Relaxed structures: P-4m2 HgCdTe2(100) [zincblende (110)] on Fm-3m SrO(100)

4 cells of HgCdTe2(100) on 9 of SrO(100), with [02-1] along [011]; the film is strained by +2.2% and −3.5% in the plane and +0.5% along its normal. The learned potential PET-MAD placed the film on the substrate, for up to three pairs of terminations. DFT then relaxed up to 6 Å on each side of the interface, with the rest of the substrate held and the rest of the film rigid, and the same atoms of each slab alone.

The strained slab of P-4m2 HgCdTe2(100) [zincblende (110)] alone (20 Cd, 20 Hg and 40 Te atoms), relaxed in r2SCAN+rVV10:
80
Lattice="-10.9224 0 0 -3.6408 -10.9224 0 0 0 34.56" pbc="T T F"
Te -9.632 -9.04 6.635
Te -5.99 -6.31 6.635
Te -2.35 -3.58 6.635
Te -9.632 -0.849 6.635
Cd -12.254 -9.343 7.484
Cd -8.613 -6.612 7.483
Cd -4.972 -3.882 7.483
Cd -1.332 -1.151 7.483
Hg -8.892 -10.207 9.061
Hg -5.252 -7.476 9.061
Hg -1.61 -4.745 9.061
Hg -8.892 -2.015 9.061
Te -6.06 -10.244 9.243
Te -13.342 -7.513 9.244
Te -9.701 -4.783 9.244
Te -6.06 -2.052 9.244
Cd -12.495 -8.974 11.498
Te -9.698 -8.948 11.5
Cd -8.854 -6.243 11.498
Te -6.057 -6.217 11.5
Cd -5.213 -3.513 11.498
Te -2.417 -3.487 11.5
Te -9.698 -0.756 11.5
Cd -1.572 -0.782 11.498
Hg -8.85 -10.332 13.817
Te -6.035 -10.317 13.814
Te -13.317 -7.586 13.814
Hg -5.209 -7.601 13.817
Hg -12.491 -4.87 13.817
Te -9.676 -4.856 13.814
Hg -8.85 -2.14 13.817
Te -6.035 -2.125 13.814
Cd -12.495 -8.974 16.13
Te -9.698 -8.948 16.133
Cd -8.854 -6.243 16.13
Te -6.057 -6.217 16.133
Cd -5.213 -3.513 16.13
Te -2.417 -3.487 16.133
Te -9.698 -0.756 16.133
Cd -1.572 -0.782 16.13
Hg -8.85 -10.332 18.449
Te -6.035 -10.317 18.446
Te -13.317 -7.586 18.446
Hg -5.209 -7.601 18.449
Hg -12.491 -4.87 18.449
Te -9.676 -4.856 18.446
Hg -8.85 -2.14 18.449
Te -6.035 -2.125 18.446
Cd -12.495 -8.974 20.762
Te -9.698 -8.948 20.765
Cd -8.854 -6.243 20.762
Te -6.057 -6.217 20.765
Cd -5.213 -3.513 20.762
Te -2.417 -3.487 20.765
Te -9.698 -0.756 20.765
Cd -1.572 -0.782 20.762
Hg -8.85 -10.332 23.081
Te -6.035 -10.317 23.079
Te -13.317 -7.586 23.079
Hg -5.209 -7.601 23.081
Hg -12.491 -4.87 23.081
Te -9.676 -4.856 23.079
Hg -8.85 -2.14 23.081
Te -6.035 -2.125 23.079
Te -9.71 -8.88 25.366
Te -6.069 -6.15 25.366
Te -2.428 -3.419 25.366
Te -9.71 -0.689 25.366
Cd -12.52 -8.881 25.479
Cd -8.879 -6.151 25.479
Cd -5.238 -3.42 25.479
Cd -1.598 -0.689 25.479
Hg -8.607 -10.723 27.109
Hg -4.966 -7.993 27.109
Hg -12.248 -5.262 27.109
Hg -8.607 -2.532 27.109
Te -5.965 -10.429 27.936
Te -13.247 -7.699 27.936
Te -9.606 -4.968 27.936
Te -5.965 -2.237 27.936

The interface (20 Cd, 20 Hg, 63 O, 63 Sr and 40 Te atoms), relaxed in r2SCAN+rVV10:
206
Lattice="-10.9224 0 0 -3.6408 -10.9224 0 0 0 53.76" pbc="T T F"
O -12.744 -9.106 7.022
O -9.103 -9.106 7.022
O -5.462 -9.106 7.022
Sr -10.923 -7.282 6.951
Sr -7.282 -7.282 6.951
Sr -3.641 -7.282 6.951
O -9.103 -5.466 7.022
O -5.462 -5.466 7.022
O -1.822 -5.466 7.022
Sr -10.923 -3.641 6.951
Sr -7.282 -3.641 6.951
Sr -3.641 -3.641 6.951
O -9.103 -1.825 7.022
O -5.462 -1.825 7.022
O -1.821 -1.825 7.022
Sr -7.282 0 6.951
Sr -3.641 0 6.951
Sr 0 0 6.951
O -10.924 -10.921 9.502
O -7.283 -10.921 9.502
O -3.642 -10.921 9.502
Sr -12.742 -9.1 9.501
Sr -9.102 -9.1 9.501
Sr -5.461 -9.1 9.501
O -10.924 -7.28 9.502
O -7.283 -7.28 9.502
O -3.642 -7.28 9.502
Sr -9.102 -5.46 9.501
Sr -5.461 -5.46 9.501
Sr -1.82 -5.46 9.501
O -10.924 -3.639 9.502
O -7.283 -3.639 9.502
O -3.642 -3.639 9.502
Sr -9.102 -1.819 9.501
Sr -5.461 -1.819 9.501
Sr -1.82 -1.819 9.501
O -12.743 -9.102 12.082
O -9.102 -9.102 12.082
O -5.461 -9.102 12.082
Sr -10.922 -7.282 12.082
Sr -7.282 -7.282 12.082
Sr -3.641 -7.282 12.082
O -9.102 -5.461 12.082
O -5.461 -5.461 12.082
O -1.82 -5.461 12.082
Sr -10.922 -3.641 12.082
Sr -7.282 -3.641 12.082
Sr -3.641 -3.641 12.082
O -9.102 -1.82 12.082
O -5.461 -1.82 12.082
O -1.82 -1.82 12.082
Sr -7.282 0 12.082
Sr -3.641 0 12.082
Sr 0 0 12.082
Sr -12.743 -9.102 14.657
Sr -9.102 -9.102 14.657
Sr -5.461 -9.102 14.657
O -10.922 -7.282 14.657
O -7.282 -7.282 14.657
O -3.641 -7.282 14.657
Sr -9.102 -5.461 14.657
Sr -5.461 -5.461 14.657
Sr -1.82 -5.461 14.657
O -10.922 -3.641 14.657
O -7.282 -3.641 14.657
O -3.641 -3.641 14.657
Sr -9.102 -1.82 14.657
Sr -5.461 -1.82 14.657
Sr -1.82 -1.82 14.657
O -7.282 0 14.657
O -3.641 0 14.657
O 0 0 14.657
O -12.743 -9.102 17.231
O -9.102 -9.102 17.231
O -5.461 -9.102 17.231
Sr -10.922 -7.282 17.231
Sr -7.282 -7.282 17.231
Sr -3.641 -7.282 17.231
O -9.102 -5.461 17.231
O -5.461 -5.461 17.231
O -1.82 -5.461 17.231
Sr -10.922 -3.641 17.231
Sr -7.282 -3.641 17.231
Sr -3.641 -3.641 17.231
O -9.102 -1.82 17.231
O -5.461 -1.82 17.231
O -1.82 -1.82 17.231
Sr -7.282 0 17.231
Sr -3.641 0 17.231
Sr 0 0 17.231
O -14.559 -10.917 19.829
Sr -12.74 -9.099 19.812
Sr -9.099 -9.101 19.794
Sr -5.46 -9.103 19.802
O -10.92 -7.281 19.831
O -7.278 -7.276 19.823
O -3.64 -7.288 19.826
Sr -12.743 -5.465 19.797
Sr -9.101 -5.461 19.813
Sr -5.457 -5.459 19.8
O -10.922 -3.645 19.828
O -7.282 -3.643 19.832
O -3.635 -3.633 19.823
Sr -9.102 -1.823 19.794
Sr -5.46 -1.821 19.807
Sr -1.816 -1.817 19.808
O -7.281 0.001 19.827
O -3.64 -0.005 19.829
O -9.103 -9.086 22.245
O -9.11 -1.832 22.246
O -12.729 -9.105 22.319
O -5.463 -9.111 22.273
Sr -7.27 -7.283 22.346
O -12.748 -5.482 22.253
O -9.094 -5.468 22.317
O -5.456 -5.435 22.266
Sr -3.637 -3.638 22.347
O -5.46 -1.822 22.295
O -1.808 -1.805 22.3
Sr -7.274 -0.002 22.349
Sr -3.644 -10.912 22.361
Sr -10.923 -7.277 22.372
Sr -3.64 -7.282 22.37
Sr -10.926 -3.647 22.361
Sr -7.275 -3.643 22.374
Sr -3.633 -0.003 22.373
Te -9.065 -9.5 25.357
Te -9.06 -1.393 25.352
Te -5.434 -6.762 25.486
Te -1.797 -4.101 25.488
Hg -11.735 -9.874 26.21
Hg -8.136 -7.05 26.225
Hg -4.491 -4.313 26.294
Hg -0.807 -1.657 26.257
Cd -8.344 -10.616 27.832
Cd -4.681 -7.989 27.892
Cd -11.949 -5.283 27.917
Cd -8.331 -2.447 27.856
Te -5.51 -10.708 27.999
Te -12.776 -8.007 27.98
Te -9.132 -5.211 28.013
Te -5.507 -2.449 28.036
Hg -11.923 -9.41 30.285
Te -9.108 -9.395 30.282
Hg -8.282 -6.679 30.285
Te -5.467 -6.664 30.282
Hg -4.641 -3.948 30.285
Te -1.826 -3.934 30.282
Te -9.108 -1.203 30.282
Hg -1 -1.218 30.285
Cd -8.286 -10.782 32.598
Te -5.489 -10.756 32.601
Cd -4.645 -8.052 32.598
Te -12.771 -8.026 32.601
Cd -11.927 -5.321 32.598
Te -9.13 -5.295 32.601
Cd -8.286 -2.591 32.598
Te -5.489 -2.565 32.601
Hg -11.923 -9.41 34.917
Te -9.108 -9.395 34.914
Hg -8.282 -6.679 34.917
Te -5.467 -6.664 34.914
Hg -4.641 -3.948 34.917
Te -1.826 -3.934 34.914
Te -9.108 -1.203 34.914
Hg -1 -1.218 34.917
Cd -8.286 -10.782 37.23
Te -5.489 -10.756 37.233
Cd -4.645 -8.052 37.23
Te -12.771 -8.026 37.233
Cd -11.927 -5.321 37.23
Te -9.13 -5.295 37.233
Cd -8.286 -2.591 37.23
Te -5.489 -2.565 37.233
Hg -11.923 -9.41 39.549
Te -9.108 -9.395 39.547
Hg -8.282 -6.679 39.549
Te -5.467 -6.664 39.547
Hg -4.641 -3.948 39.549
Te -1.826 -3.934 39.547
Te -9.108 -1.203 39.547
Hg -1 -1.218 39.549
Cd -8.286 -10.782 41.863
Te -5.489 -10.756 41.865
Cd -4.645 -8.052 41.863
Te -12.771 -8.026 41.865
Cd -11.927 -5.321 41.863
Te -9.13 -5.295 41.865
Cd -8.286 -2.591 41.863
Te -5.489 -2.565 41.865
Te -9.136 -9.33 44.122
Te -5.495 -6.599 44.122
Te -1.854 -3.869 44.122
Te -9.136 -1.138 44.122
Hg -11.971 -9.287 44.305
Hg -8.33 -6.557 44.305
Hg -4.689 -3.826 44.305
Hg -1.048 -1.096 44.305
Cd -4.405 -8.424 45.893
Cd -11.687 -5.693 45.893
Cd -8.046 -2.963 45.893
Cd -4.405 -0.232 45.893
Te -5.411 -10.868 46.744
Te -12.693 -8.137 46.744
Te -9.052 -5.407 46.744
Te -5.411 -2.676 46.744

The strained slab of P-4m2 HgCdTe2(100) [zincblende (110)] alone (20 Cd, 20 Hg and 40 Te atoms), relaxed in r2SCAN+rVV10:
80
Lattice="-10.9224 0 0 -3.6408 -10.9224 0 0 0 34.56" pbc="T T F"
Te -9.063 -9.501 6.641
Te -5.423 -6.771 6.641
Te -1.783 -4.04 6.642
Te -9.064 -1.309 6.642
Hg -11.691 -9.821 7.482
Hg -8.05 -7.09 7.482
Hg -4.41 -4.359 7.482
Hg -0.769 -1.629 7.483
Cd -8.309 -10.696 9.063
Cd -4.667 -7.965 9.064
Cd -11.949 -5.235 9.063
Cd -8.308 -2.504 9.064
Te -5.498 -10.691 9.215
Te -12.78 -7.961 9.215
Te -9.139 -5.23 9.215
Te -5.498 -2.499 9.215
Hg -11.924 -9.42 11.478
Te -9.109 -9.405 11.475
Hg -8.283 -6.689 11.478
Te -5.469 -6.675 11.475
Hg -4.643 -3.959 11.478
Te -1.828 -3.944 11.475
Te -9.109 -1.213 11.475
Hg -1.002 -1.228 11.478
Cd -8.287 -10.793 13.791
Te -5.491 -10.767 13.794
Cd -4.647 -8.062 13.791
Te -12.773 -8.036 13.794
Cd -11.928 -5.331 13.791
Te -9.132 -5.305 13.794
Cd -8.287 -2.601 13.791
Te -5.491 -2.575 13.794
Hg -11.924 -9.42 16.11
Te -9.109 -9.405 16.107
Hg -8.283 -6.689 16.11
Te -5.469 -6.675 16.107
Hg -4.643 -3.959 16.11
Te -1.828 -3.944 16.107
Te -9.109 -1.213 16.107
Hg -1.002 -1.228 16.11
Cd -8.287 -10.793 18.423
Te -5.491 -10.767 18.426
Cd -4.647 -8.062 18.423
Te -12.773 -8.036 18.426
Cd -11.928 -5.331 18.423
Te -9.132 -5.305 18.426
Cd -8.287 -2.601 18.423
Te -5.491 -2.575 18.426
Hg -11.924 -9.42 20.742
Te -9.109 -9.405 20.74
Hg -8.283 -6.689 20.742
Te -5.469 -6.675 20.74
Hg -4.643 -3.959 20.742
Te -1.828 -3.944 20.74
Te -9.109 -1.213 20.74
Hg -1.002 -1.228 20.742
Cd -8.287 -10.793 23.056
Te -5.491 -10.767 23.058
Cd -4.647 -8.062 23.056
Te -12.773 -8.036 23.058
Cd -11.928 -5.331 23.056
Te -9.132 -5.305 23.058
Cd -8.287 -2.601 23.056
Te -5.491 -2.575 23.058
Te -9.137 -9.34 25.315
Te -5.497 -6.609 25.315
Te -1.856 -3.879 25.315
Te -9.137 -1.148 25.315
Hg -11.973 -9.298 25.498
Hg -8.332 -6.567 25.498
Hg -4.691 -3.836 25.498
Hg -1.05 -1.106 25.498
Cd -4.407 -8.434 27.086
Cd -11.688 -5.703 27.086
Cd -8.048 -2.973 27.086
Cd -4.407 -0.242 27.086
Te -5.413 -10.878 27.937
Te -12.694 -8.147 27.937
Te -9.053 -5.417 27.937
Te -5.413 -2.686 27.937
